Relaxed point defects in Cd2Zn2SeTe3 (Cmm2)

Each is one defect in a periodic cell, named by the atoms that it adds and removes. Nearby atoms may have rearranged, and its site needn't be the most stable one. Unless it was free, the lattice is the bulk crystal's, which may come from another functional.

One interstitial Zn atom (Cd24Se12Te36Zn25, charge +2), relaxed in r2SCAN:
97
Lattice="13.1974 -4.3731 6.2752 13.1974 4.3731 -6.2752 0 8.7463 12.5503" pbc="T T T"
Te 6.587 2.134 -2.971
Te 10.983 2.161 -3.019
Te 15.354 2.188 -3.035
Te 19.778 2.239 -3.027
Zn 8.806 2.119 -1.521
Zn 13.176 2.28 -1.526
Zn 17.497 2.254 -1.538
Zn 13.201 6.48 -1.523
Se 13.181 4.374 -0.166
Te 8.792 4.372 -0.126
Te 17.584 4.423 -0.09
Cd 6.7 0.183 1.341
Cd 2.092 0.019 1.5
Cd 10.948 0.014 1.504
Cd 6.514 4.374 1.508
Cd 11.073 4.378 1.492
Cd 15.276 4.395 1.498
Cd 19.875 4.401 1.515
Cd 15.369 0.005 1.593
Cd 24.428 0.004 1.587
Cd 19.743 0.002 1.682
Te 11.006 -2.178 3.262
Te 15.399 -2.217 3.274
Te 2.186 2.192 3.259
Te 6.6 2.178 3.277
Te 11.001 2.195 3.26
Te 15.403 2.218 3.276
Te 19.79 2.238 3.305
Te 24.192 2.211 3.261
Te 10.988 6.547 3.27
Te 6.591 6.566 3.277
Te 15.376 6.569 3.263
Te 19.779 6.575 3.275
Zn 8.818 2.13 4.744
Zn 4.372 2.279 4.734
Zn 13.185 2.271 4.748
Zn 13.181 6.47 4.747
Zn 17.571 6.639 4.728
Zn 13.197 -2.232 4.759
Zn 17.579 -2.098 4.768
Zn 8.866 -1.979 4.764
Zn 17.581 2.098 4.768
Zn 22.011 2.254 4.753
Zn 8.805 6.618 4.751
Zn 13.197 10.989 4.755
Se 8.798 0.045 6.148
Te 13.204 0.014 6.149
Se 17.596 0 6.132
Se 4.395 4.37 6.109
Se 13.188 4.37 6.113
Te 17.552 4.383 6.145
Se 22.041 4.379 6.096
Te 13.179 8.733 6.149
Se 17.544 8.742 6.11
Te 8.792 4.372 6.159
Se 8.782 8.705 6.151
Cd 19.895 4.187 7.612
Cd 19.687 8.741 7.653
Cd 10.94 0.028 7.777
Cd 15.478 0.012 7.778
Cd 15.278 4.344 7.782
Cd 2.278 4.368 7.759
Cd 6.503 4.369 7.764
Cd 11.08 4.371 7.762
Cd 24.132 4.353 7.788
Cd 6.665 8.714 7.795
Cd 10.92 8.711 7.779
Cd 15.443 8.733 7.776
Te 10.989 2.198 9.543
Te 2.181 6.544 9.542
Te 10.982 6.544 9.547
Te 15.342 6.546 9.53
Te 19.771 6.504 9.532
Te 24.191 6.545 9.546
Te 15.369 2.18 9.554
Te 6.579 6.536 9.552
Zn 8.79 2.115 10.997
Zn 17.564 2.093 11.014
Zn 13.17 2.269 11.041
Zn 13.162 6.446 11.041
Zn 22.054 6.367 11.05
Zn 4.375 6.474 11.011
Zn 17.487 6.506 11.021
Zn 8.781 6.632 11.003
Zn 19.738 8.746 10.962
Te 13.191 -0.003 12.422
Te 8.808 4.371 12.423
Se 13.162 4.362 12.417
Te 4.358 8.734 12.414
Se 8.848 8.741 12.371
Te 13.208 8.74 12.396
Se 17.65 8.755 12.356
Te 21.982 8.755 12.444
Te 17.574 4.328 12.466
Cd 15.268 4.347 14.059
Cd 11.058 4.366 14.078
Se 13.189 4.376 18.64

Te in place of one Cd atom (Cd23Se12Te37Zn24, charge +2), relaxed in r2SCAN:
96
Lattice="13.1974 -4.3731 6.2752 13.1974 4.3731 -6.2752 0 8.7463 12.5503" pbc="T T T"
Te 6.569 2.16 -2.977
Te 10.974 2.184 -3.015
Te 19.813 2.154 -3.011
Te 15.442 2.096 -2.901
Zn 8.787 2.117 -1.512
Zn 13.092 2.304 -1.465
Zn 13.096 6.449 -1.465
Zn 17.737 2.105 -1.418
Te 8.806 4.373 -0.125
Se 13.19 4.375 -0.115
Te 17.599 4.372 -0.077
Cd 10.915 0.03 1.486
Cd 15.475 0.02 1.512
Cd 19.707 -0.016 1.53
Cd 24.198 0.002 1.506
Cd 6.544 4.409 1.502
Cd 11.053 4.381 1.538
Cd 15.309 4.376 1.548
Cd 19.904 4.377 1.532
Te 2.123 0 1.583
Cd 6.797 0.005 1.598
Te 10.957 -2.175 3.219
Te 15.384 -2.189 3.253
Te 6.636 2.223 3.273
Te 11 2.187 3.28
Te 15.395 2.184 3.291
Te 19.791 2.178 3.272
Te 24.18 2.186 3.26
Te 6.603 6.57 3.272
Te 10.987 6.567 3.281
Te 15.386 6.562 3.296
Te 19.788 6.565 3.279
Te 2.256 2.272 3.365
Zn 13.151 -2.209 4.666
Zn 17.556 -1.993 4.718
Zn 13.144 10.959 4.674
Zn 8.803 -2.1 4.764
Zn 8.826 2.114 4.782
Zn 17.598 2.136 4.753
Zn 13.192 2.278 4.76
Zn 21.979 2.263 4.755
Zn 13.177 6.463 4.76
Zn 8.791 6.637 4.761
Zn 17.592 6.615 4.755
Zn 4.556 2.269 4.863
Se 8.791 -0.003 6.125
Te 13.168 -0.008 6.142
Se 17.61 0.028 6.135
Se 4.411 4.384 6.147
Se 13.189 4.37 6.138
Se 21.99 4.363 6.111
Se 8.785 8.741 6.135
Se 17.605 8.722 6.141
Te 13.165 8.751 6.145
Te 8.791 4.383 6.17
Te 17.593 4.373 6.171
Cd 15.466 0.081 7.703
Cd 15.463 8.668 7.71
Cd 10.899 0.017 7.782
Cd 24.101 4.345 7.751
Cd 2.285 4.355 7.792
Cd 6.53 4.39 7.814
Cd 11.071 4.373 7.784
Cd 15.306 4.371 7.781
Cd 19.885 4.372 7.77
Cd 6.667 8.743 7.765
Cd 10.894 8.727 7.782
Cd 19.738 8.707 7.778
Te 10.984 2.188 9.547
Te 19.791 6.543 9.547
Te 24.149 6.538 9.5
Te 2.183 6.562 9.537
Te 15.396 2.173 9.555
Te 6.567 6.589 9.582
Te 10.979 6.558 9.552
Te 15.388 6.566 9.554
Zn 8.788 2.096 11.029
Zn 17.614 2.104 11.021
Zn 13.174 2.264 11.017
Zn 4.356 6.376 11.006
Zn 13.173 6.472 11.023
Zn 21.979 6.46 11.031
Zn 8.793 6.626 11.035
Zn 17.604 6.632 11.023
Te 13.215 -0.016 12.418
Te 8.794 4.365 12.419
Se 13.192 4.369 12.391
Te 17.589 4.37 12.421
Se 8.792 8.749 12.393
Se 17.594 8.733 12.414
Te 21.956 8.734 12.416
Te 4.47 8.756 12.445
Te 13.208 8.762 12.413
Cd 11.073 4.365 14.038
Cd 15.311 4.37 14.028
Se 13.009 4.378 18.514

One interstitial Cd atom (Cd25Se12Te36Zn24, charge +2), relaxed in r2SCAN:
97
Lattice="13.1974 -4.3731 6.2752 13.1974 4.3731 -6.2752 0 8.7463 12.5503" pbc="T T T"
Te 6.591 2.186 -3.005
Te 11.005 2.185 -3.002
Te 15.399 2.188 -3.011
Te 19.806 2.195 -3.018
Zn 8.796 2.134 -1.534
Zn 17.559 2.09 -1.498
Zn 13.208 2.271 -1.519
Zn 13.205 6.469 -1.52
Se 13.198 4.368 -0.155
Te 8.798 4.371 -0.114
Te 17.606 4.366 -0.137
Cd 2.136 0.014 1.518
Cd 6.688 0.049 1.461
Cd 10.907 0.05 1.461
Cd 15.46 0.013 1.516
Cd 19.652 0.002 1.529
Cd 24.339 0.002 1.532
Cd 6.508 4.366 1.498
Cd 11.088 4.367 1.498
Cd 15.316 4.364 1.483
Cd 19.836 4.388 1.544
Te 15.383 6.546 3.248
Te 10.982 -2.177 3.258
Te 15.396 -2.183 3.264
Te 2.193 2.197 3.267
Te 6.594 2.18 3.27
Te 11.003 2.181 3.272
Te 15.406 2.195 3.267
Te 19.794 2.185 3.274
Te 24.198 2.186 3.275
Te 6.599 6.558 3.265
Te 10.997 6.558 3.265
Te 19.804 6.585 3.291
Zn 8.799 2.145 4.739
Zn 21.995 2.24 4.748
Zn 4.385 2.266 4.743
Zn 13.214 2.265 4.743
Zn 13.197 6.47 4.744
Zn 8.798 6.607 4.737
Zn 17.572 6.598 4.714
Zn 13.233 -2.282 4.775
Zn 17.587 -2.101 4.756
Zn 17.592 2.096 4.755
Zn 13.232 11.042 4.778
Zn 8.79 -1.949 4.872
Te 13.189 -0.008 6.139
Se 17.596 -0.005 6.12
Se 4.4 4.37 6.115
Se 13.199 4.37 6.114
Se 21.996 4.353 6.11
Se 17.48 8.743 6.056
Te 13.168 8.754 6.125
Se 8.797 0.076 6.189
Te 8.801 4.374 6.163
Te 17.592 4.369 6.151
Se 8.799 8.669 6.189
Cd 19.517 8.752 7.647
Cd 19.886 4.325 7.737
Cd 24.105 4.325 7.738
Cd 10.956 0.012 7.816
Cd 15.478 -0.007 7.758
Cd 2.29 4.357 7.767
Cd 6.508 4.37 7.762
Cd 11.093 4.37 7.763
Cd 15.308 4.356 7.766
Cd 6.649 8.73 7.821
Cd 10.95 8.733 7.819
Cd 15.407 8.755 7.791
Cd 21.999 8.744 9.409
Te 15.413 2.174 9.525
Te 2.184 6.556 9.52
Te 15.416 6.556 9.518
Te 19.812 6.552 9.531
Te 24.181 6.553 9.532
Te 10.993 2.209 9.564
Te 6.604 6.532 9.564
Te 10.994 6.534 9.562
Zn 8.801 2.072 11.036
Zn 17.598 2.096 11.021
Zn 13.223 2.223 10.989
Zn 4.376 6.511 10.989
Zn 13.222 6.51 10.987
Zn 8.8 6.685 11.036
Zn 17.564 6.666 11.049
Zn 21.996 6.321 11.149
Se 13.319 4.369 12.331
Te 13.202 -0.005 12.426
Te 17.63 4.381 12.4
Te 4.393 8.744 12.422
Te 13.201 8.741 12.421
Se 17.583 8.748 12.403
Se 8.798 8.772 12.385
Te 8.802 4.379 12.482
Te 21.996 8.745 12.471
Cd 11.284 4.38 13.923
Cd 15.393 4.382 14.067
Se 13.211 4.377 18.68

Te in place of one Zn atom (Cd24Se12Te37Zn23, charge +2), relaxed in r2SCAN:
96
Lattice="13.1974 -4.3731 6.2752 13.1974 4.3731 -6.2752 0 8.7463 12.5503" pbc="T T T"
Te 6.595 2.182 -3
Te 10.995 2.171 -2.982
Te 15.393 2.169 -2.977
Te 19.798 2.18 -2.999
Zn 8.778 2.095 -1.519
Zn 13.19 2.098 -1.519
Zn 17.614 2.091 -1.518
Te 13.195 6.53 -1.512
Te 8.798 4.373 -0.11
Te 17.597 4.368 -0.109
Se 13.196 4.036 0.079
Cd 2.109 -0.112 1.455
Cd 24.285 -0.106 1.453
Cd 6.691 -0.021 1.511
Cd 10.9 -0.011 1.523
Cd 15.493 -0.013 1.522
Cd 19.704 -0.018 1.511
Cd 6.528 4.386 1.53
Cd 19.868 4.388 1.53
Cd 10.994 4.313 1.606
Cd 15.399 4.308 1.605
Te 2.401 2.24 3.132
Te 23.989 2.241 3.134
Te 10.994 -2.191 3.296
Te 15.4 -2.192 3.296
Te 10.978 2.139 3.328
Te 15.416 2.135 3.328
Te 6.595 2.182 3.265
Te 19.801 2.185 3.265
Te 11.001 6.549 3.283
Te 15.397 6.545 3.282
Te 6.604 6.573 3.275
Te 19.795 6.575 3.275
Zn 13.197 -2.273 4.748
Zn 8.789 -2.112 4.755
Zn 17.604 -2.113 4.756
Zn 8.773 2.117 4.783
Zn 17.622 2.115 4.782
Zn 13.197 2.296 4.764
Zn 13.201 6.485 4.766
Zn 8.792 6.661 4.761
Zn 17.606 6.658 4.761
Zn 13.199 10.989 4.756
Zn 4.525 2.294 4.881
Zn 21.865 2.305 4.889
Se 8.752 0.002 6.122
Te 13.196 -0.001 6.144
Se 17.643 0.001 6.121
Se 4.425 4.413 6.145
Te 8.792 4.39 6.146
Se 13.198 4.383 6.13
Te 17.605 4.389 6.147
Se 21.972 4.42 6.149
Se 8.801 8.756 6.126
Se 17.595 8.754 6.126
Te 13.199 8.745 6.162
Cd 10.893 0.163 7.677
Cd 15.5 0.162 7.674
Cd 6.553 4.405 7.811
Cd 11.071 4.421 7.76
Cd 15.325 4.422 7.759
Cd 19.843 4.405 7.813
Cd 10.912 8.748 7.772
Cd 15.485 8.749 7.774
Cd 6.692 8.752 7.778
Cd 19.704 8.751 7.778
Cd 2.391 4.376 7.856
Cd 24.007 4.379 7.858
Te 10.975 2.233 9.542
Te 15.425 2.231 9.541
Te 10.992 6.577 9.547
Te 15.402 6.577 9.547
Te 2.201 6.585 9.555
Te 6.602 6.585 9.56
Te 19.793 6.585 9.562
Te 24.196 6.589 9.556
Zn 13.202 2.48 10.918
Zn 8.776 2.158 11.04
Zn 17.622 2.153 11.043
Zn 4.412 6.475 11.034
Zn 13.197 6.483 11.001
Zn 21.985 6.476 11.034
Zn 17.593 6.65 11.032
Zn 8.801 6.655 11.033
Te 8.792 4.398 12.442
Se 13.198 4.421 12.425
Te 17.604 4.395 12.443
Te 4.409 8.748 12.44
Te 21.985 8.749 12.439
Se 8.8 8.754 12.413
Se 17.595 8.751 12.413
Te 13.199 0.263 12.531
Te 13.196 8.663 12.483
Cd 11.063 4.398 14.06
Cd 15.333 4.396 14.061
Se 13.198 4.367 18.668

One Zn vacancy (Cd24Se12Te36Zn23, charge -2), relaxed in r2SCAN:
95
Lattice="13.1974 -4.3731 6.2752 13.1974 4.3731 -6.2752 0 8.7463 12.5503" pbc="T T T"
Te 6.611 2.191 -3.023
Te 11.021 2.214 -3.026
Te 15.37 2.213 -3.023
Te 19.783 2.191 -3.024
Zn 8.833 2.132 -1.544
Zn 17.561 2.13 -1.545
Zn 13.192 2.286 -1.446
Se 13.196 4.348 -0.19
Te 8.821 4.4 -0.156
Te 17.571 4.397 -0.154
Cd 11.156 4.341 1.436
Cd 15.235 4.341 1.437
Cd 6.679 0.011 1.477
Cd 10.917 0.007 1.503
Cd 15.476 0.008 1.503
Cd 19.715 0.01 1.477
Cd 6.547 4.378 1.463
Cd 19.846 4.379 1.462
Cd 2.132 0.144 1.577
Cd 24.262 0.147 1.576
Te 6.599 2.195 3.241
Te 19.794 2.195 3.24
Te 6.598 6.572 3.238
Te 11.005 6.569 3.201
Te 15.387 6.57 3.202
Te 19.795 6.573 3.237
Te 10.992 -2.187 3.268
Te 15.401 -2.187 3.268
Te 10.99 2.194 3.269
Te 15.401 2.194 3.27
Te 2.054 2.25 3.359
Te 24.34 2.252 3.359
Zn 4.312 2.275 4.616
Zn 22.08 2.28 4.614
Zn 8.781 -2.106 4.747
Zn 17.612 -2.106 4.747
Zn 8.785 2.104 4.733
Zn 17.608 2.104 4.733
Zn 13.195 6.496 4.699
Zn 8.823 6.655 4.698
Zn 17.57 6.655 4.698
Zn 13.196 -2.256 4.771
Zn 13.194 2.248 4.757
Zn 13.196 11.067 4.769
Se 8.785 0.005 6.105
Se 17.608 0.004 6.105
Se 4.372 4.377 6.082
Te 8.791 4.391 6.121
Se 13.197 4.391 6.092
Te 17.603 4.391 6.121
Se 22.021 4.379 6.082
Se 17.59 8.75 6.103
Se 8.803 8.75 6.103
Te 13.196 8.76 6.13
Te 13.197 0.005 6.177
Cd 2.157 4.401 7.674
Cd 6.478 4.376 7.724
Cd 11.075 4.373 7.75
Cd 15.318 4.372 7.75
Cd 19.915 4.376 7.724
Cd 24.236 4.401 7.672
Cd 10.883 -0.08 7.804
Cd 15.511 -0.081 7.805
Cd 6.68 8.754 7.755
Cd 10.923 8.786 7.77
Cd 15.47 8.787 7.77
Cd 19.713 8.753 7.756
Te 11.013 2.193 9.507
Te 15.381 2.193 9.508
Te 2.183 6.548 9.528
Te 24.209 6.547 9.527
Te 6.59 6.557 9.52
Te 10.997 6.573 9.517
Te 15.393 6.572 9.517
Te 19.802 6.556 9.521
Zn 8.822 2.104 10.986
Zn 17.572 2.103 10.988
Zn 4.378 6.488 11.006
Zn 13.194 6.473 11.017
Zn 22.015 6.488 11.005
Zn 8.795 6.647 11.002
Zn 17.595 6.646 11.002
Zn 13.197 2.239 11.082
Te 13.197 -0.073 12.247
Te 8.803 4.378 12.405
Se 13.196 4.391 12.394
Te 17.59 4.377 12.406
Te 4.381 8.745 12.422
Te 13.196 8.714 12.421
Te 22.011 8.745 12.422
Se 8.804 8.753 12.377
Se 17.589 8.752 12.377
Cd 11.082 4.372 14.048
Cd 15.311 4.372 14.048
Se 13.197 4.401 18.705

One Cd vacancy (Cd23Se12Te36Zn24, charge -2), relaxed in r2SCAN:
95
Lattice="13.1974 -4.3731 6.2752 13.1974 4.3731 -6.2752 0 8.7463 12.5503" pbc="T T T"
Te 15.45 2.467 -3.13
Te 6.602 2.177 -2.995
Te 11.048 2.22 -3.01
Te 19.776 2.226 -3.009
Zn 8.835 2.109 -1.552
Zn 17.501 2.106 -1.57
Zn 13.352 2.284 -1.601
Zn 13.354 6.465 -1.615
Se 13.229 4.377 -0.159
Te 8.815 4.37 -0.116
Te 17.627 4.383 -0.125
Te 4.155 0.011 0.08
Cd 6.574 0.005 1.401
Cd 24.404 -0.001 1.413
Cd 10.922 0.007 1.472
Cd 15.487 -0.023 1.502
Cd 19.723 -0.016 1.497
Cd 6.507 4.332 1.499
Cd 11.121 4.365 1.487
Cd 15.347 4.372 1.487
Cd 19.886 4.369 1.506
Te 2.261 1.908 3.14
Te 10.989 -2.169 3.254
Te 15.409 -2.187 3.283
Te 6.595 2.154 3.27
Te 11.018 2.18 3.273
Te 15.42 2.179 3.269
Te 19.816 2.174 3.276
Te 24.246 2.154 3.261
Te 6.613 6.55 3.257
Te 11.024 6.561 3.264
Te 15.413 6.57 3.263
Te 19.803 6.569 3.271
Zn 8.775 -2.109 4.733
Zn 8.795 2.099 4.735
Zn 4.312 2.288 4.697
Zn 22.043 2.254 4.731
Zn 8.818 6.643 4.741
Zn 13.181 -2.372 4.767
Zn 17.612 -2.257 4.831
Zn 17.614 2.065 4.777
Zn 13.224 2.238 4.771
Zn 13.225 6.52 4.774
Zn 17.599 6.69 4.773
Zn 13.183 11.139 4.774
Se 8.819 -0.003 6.13
Te 13.239 -0.038 6.146
Se 17.589 -0.043 6.129
Se 4.411 4.381 6.122
Se 13.215 4.378 6.12
Te 17.606 4.378 6.141
Se 22.012 4.367 6.114
Se 8.818 8.752 6.115
Te 13.232 8.797 6.141
Se 17.578 8.794 6.128
Te 8.805 4.374 6.15
Cd 10.959 -0.038 7.767
Cd 2.293 4.403 7.779
Cd 6.517 4.398 7.787
Cd 11.096 4.375 7.774
Cd 15.332 4.374 7.79
Cd 19.886 4.377 7.774
Cd 24.15 4.37 7.752
Cd 6.693 8.755 7.769
Cd 10.956 8.787 7.771
Cd 19.693 8.793 7.774
Cd 15.486 -0.171 7.865
Cd 15.476 8.924 7.866
Te 15.41 2.15 9.515
Te 11.016 2.175 9.532
Te 11.011 6.572 9.532
Te 15.4 6.599 9.51
Te 19.797 6.575 9.532
Te 24.196 6.552 9.521
Te 2.204 6.566 9.557
Te 6.579 6.584 9.557
Zn 8.816 2.107 11.019
Zn 17.6 2.102 11.022
Zn 13.226 2.262 11.02
Zn 13.222 6.487 11.021
Zn 22.004 6.494 11.016
Zn 8.799 6.653 11.005
Zn 17.585 6.65 11.019
Zn 4.391 6.642 11.119
Te 13.229 -0.02 12.395
Te 8.794 4.379 12.415
Se 13.207 4.374 12.389
Te 17.6 4.376 12.413
Se 17.604 8.748 12.393
Te 22.019 8.749 12.436
Se 0.136 8.756 12.434
Se 8.79 8.752 12.386
Te 13.216 8.767 12.403
Cd 11.079 4.385 14.048
Cd 15.322 4.378 14.069
